Relaxed surfaces of MnAl3 (I4/mmm)

Miller indices refer to the conventional cell with roughly a = 3.8 Å, c = 7.9 Å. A slab's termination, or an adsorbate's site, needn't be the most stable one. Unless it was free, the lattice is the bulk crystal's, which may come from another functional.

A (112) slab with Cl added as an adsorbate (24 Al, 1 Cl and 8 Mn atoms, net moment 0.1 μB), relaxed in r2SCAN with the first 16 atoms held:
33
Lattice="5.4116 0 0 0 9.5366 0 0 0 20.9639" pbc="T T F"
Al 0 3.164 5.694
Al 0 7.932 5.694
Al 1.375 0.833 5.774
Al 4.037 0.833 5.774
Al 1.375 5.601 5.774
Al 4.037 5.601 5.774
Mn 2.706 3.166 5.993
Mn 2.706 7.934 5.993
Al 2.706 1.642 8.119
Mn 0 1.695 8.147
Al 1.332 4.069 8.084
Al 4.079 4.069 8.084
Al 2.706 6.41 8.119
Mn 0 6.463 8.147
Al 1.332 8.838 8.084
Al 4.079 8.838 8.084
Al 0 0.204 10.341
Mn 2.706 0.166 10.326
Mn 2.706 4.933 10.312
Al 0 4.992 10.348
Al 1.369 2.557 10.373
Al 4.042 2.557 10.373
Al 1.383 7.322 10.4
Al 4.028 7.322 10.4
Mn 0 3.454 12.47
Mn 0 8.216 12.485
Al 1.329 1 12.662
Al 4.082 1 12.662
Al 2.706 3.444 12.749
Al 1.337 5.8 12.685
Al 4.074 5.8 12.685
Al 2.706 8.177 13.358
Cl 2.706 8.299 15.512

A (112) slab with Cl added as an adsorbate (24 Al, 1 Cl and 8 Mn atoms, net moment 0.4 μB), relaxed in r2SCAN with the first 16 atoms held:
33
Lattice="5.4116 0 0 0 9.5366 0 0 0 20.9639" pbc="T T F"
Al 0 3.164 5.694
Al 0 7.932 5.694
Al 1.375 0.833 5.774
Al 4.037 0.833 5.774
Al 1.375 5.601 5.774
Al 4.037 5.601 5.774
Mn 2.706 3.166 5.993
Mn 2.706 7.934 5.993
Al 2.706 1.642 8.119
Mn 0 1.695 8.147
Al 1.332 4.069 8.084
Al 4.079 4.069 8.084
Al 2.706 6.41 8.119
Mn 0 6.463 8.147
Al 1.332 8.838 8.084
Al 4.079 8.838 8.084
Al 0 0.195 10.329
Mn 2.705 0.156 10.291
Mn 2.706 4.928 10.302
Al 1.37 2.543 10.391
Al 4.042 2.543 10.39
Al 0 4.954 10.379
Al 1.371 7.316 10.368
Al 4.04 7.316 10.369
Mn 5.411 8.225 12.467
Al 1.347 0.99 12.665
Al 4.063 0.99 12.664
Mn 0 3.446 12.675
Al 2.707 3.444 12.688
Al 1.341 5.828 12.678
Al 4.069 5.827 12.68
Al 2.705 8.227 12.737
Cl 0.015 3.227 14.933

A (112) slab (24 Al and 8 Mn atoms), relaxed in r2SCAN with the first 16 atoms held:
32
Lattice="5.4116 0 0 0 9.5366 0 0 0 20.9639" pbc="T T F"
Al 0 3.164 5.694
Al 0 7.932 5.694
Al 1.375 0.833 5.774
Al 4.037 0.833 5.774
Al 1.375 5.601 5.774
Al 4.037 5.601 5.774
Mn 2.706 3.166 5.993
Mn 2.706 7.934 5.993
Al 2.706 1.642 8.119
Mn 0 1.695 8.147
Al 1.332 4.069 8.084
Al 4.079 4.069 8.084
Al 2.706 6.41 8.119
Mn 0 6.463 8.147
Al 1.332 8.838 8.084
Al 4.079 8.838 8.084
Al 0 0.217 10.343
Mn 2.706 0.165 10.316
Mn 2.706 4.934 10.316
Al 0 4.986 10.343
Al 1.373 2.559 10.378
Al 4.038 2.559 10.378
Al 1.373 7.327 10.378
Al 4.038 7.327 10.378
Mn 0 3.464 12.467
Mn 0 8.233 12.468
Al 1.332 1.028 12.688
Al 4.08 1.028 12.688
Al 1.331 5.796 12.688
Al 4.08 5.796 12.688
Al 2.706 3.465 12.766
Al 2.706 8.234 12.766
